Relaxed structures: AsAt3

In AsAt3, every As atom was replaced by P or Bi. Each began in the structure of AsAt3, and the atoms and the lattice relaxed within its symmetry.

AsAt3 (R-3), relaxed in vdW-DF2 (VASP):
{"group": "R-3", "cell": {"a": 7.708, "c": 22.213}, "sites": [["As", "6c", 0, 0, 0.1909], ["At", "18f", 0.0044, 0.6761, 0.7477]]}

AsAt3 (R-3), relaxed in r2SCAN+D3(BJ) (VASP):
{"group": "R-3", "cell": {"a": 7.326, "c": 20.611}, "sites": [["As", "6c", 0, 0, 0.174], ["At", "18f", 0.0035, 0.3445, 0.4158]]}

AsAt3 (R-3), relaxed in HSE06+D3(BJ) (VASP):
{"group": "R-3", "cell": {"a": 7.135, "c": 19.91}, "sites": [["As", "6c", 0, 0, 0.1764], ["At", "18f", 0.0005, 0.3301, 0.747]]}

PAt3 (R-3), relaxed in vdW-DF2 (VASP) (doubtful: it relaxed to a cell whose proportions differ from the given one's by over 8%):
{"group": "R-3", "cell": {"a": 7.551, "c": 23.232}, "sites": [["At", "18f", 0.0017, 0.6775, 0.7472], ["P", "6c", 0, 0, 0.2037]]}

PAt3 (R-3), relaxed in r2SCAN+D3(BJ) (VASP):
{"group": "R-3", "cell": {"a": 7.25, "c": 21.64}, "sites": [["At", "18f", 0.005, 0.6792, 0.7478], ["P", "6c", 0, 0, 0.1987]]}

PAt3 (R-3), relaxed in HSE06+D3(BJ) (VASP):
{"group": "R-3", "cell": {"a": 7.035, "c": 20.597}, "sites": [["At", "18f", 0.0002, 0.6726, 0.7473], ["P", "6c", 0, 0, 0.195]]}

BiAt3 (R-3), relaxed in vdW-DF2 (VASP):
{"group": "R-3", "cell": {"a": 8.09, "c": 22.065}, "sites": [["At", "18f", 0.0012, 0.3311, 0.746], ["Bi", "6c", 0, 0, 0.1674]]}

BiAt3 (R-3), relaxed in r2SCAN+D3(BJ) (VASP):
{"group": "R-3", "cell": {"a": 7.732, "c": 21.339}, "sites": [["At", "18f", 0.0006, 0.3317, 0.2543], ["Bi", "6c", 0, 0, 0.1669]]}

BiAt3 (R-3), relaxed in HSE06+D3(BJ) (VASP):
{"group": "R-3", "cell": {"a": 7.516, "c": 20.583}, "sites": [["At", "18f", 0.0016, 0.6765, 0.4103], ["Bi", "6c", 0, 0, 0.1669]]}

PAt3 (R-3), held on the lattice of AsAt3, relaxed in rev-vdW-DF2 (VASP):
{"group": "R-3", "cell": {"a": 7.315, "c": 20.418}, "sites": [["At", "18f", 0.0074, 0.3497, 0.4157], ["P", "6c", 0, 0, 0.1835]]}

PAt3 (R-3), held on the lattice of AsAt3, relaxed in vdW-DF2 (VASP):
{"group": "R-3", "cell": {"a": 7.709, "c": 22.21}, "sites": [["At", "18f", 0.0041, 0.6847, 0.7465], ["P", "6c", 0, 0, 0.2014]]}

PAt3 (R-3), held on the lattice of AsAt3, relaxed in r2SCAN+D3(BJ) (VASP):
{"group": "R-3", "cell": {"a": 7.327, "c": 20.607}, "sites": [["At", "18f", 0.0063, 0.6834, 0.7472], ["P", "6c", 0, 0, 0.1946]]}

PAt3 (R-3), held on the lattice of AsAt3, relaxed in HSE06+D3(BJ) (VASP):
{"group": "R-3", "cell": {"a": 7.135, "c": 19.91}, "sites": [["At", "18f", 0.0013, 0.3239, 0.7469], ["P", "6c", 0, 0, 0.1922]]}
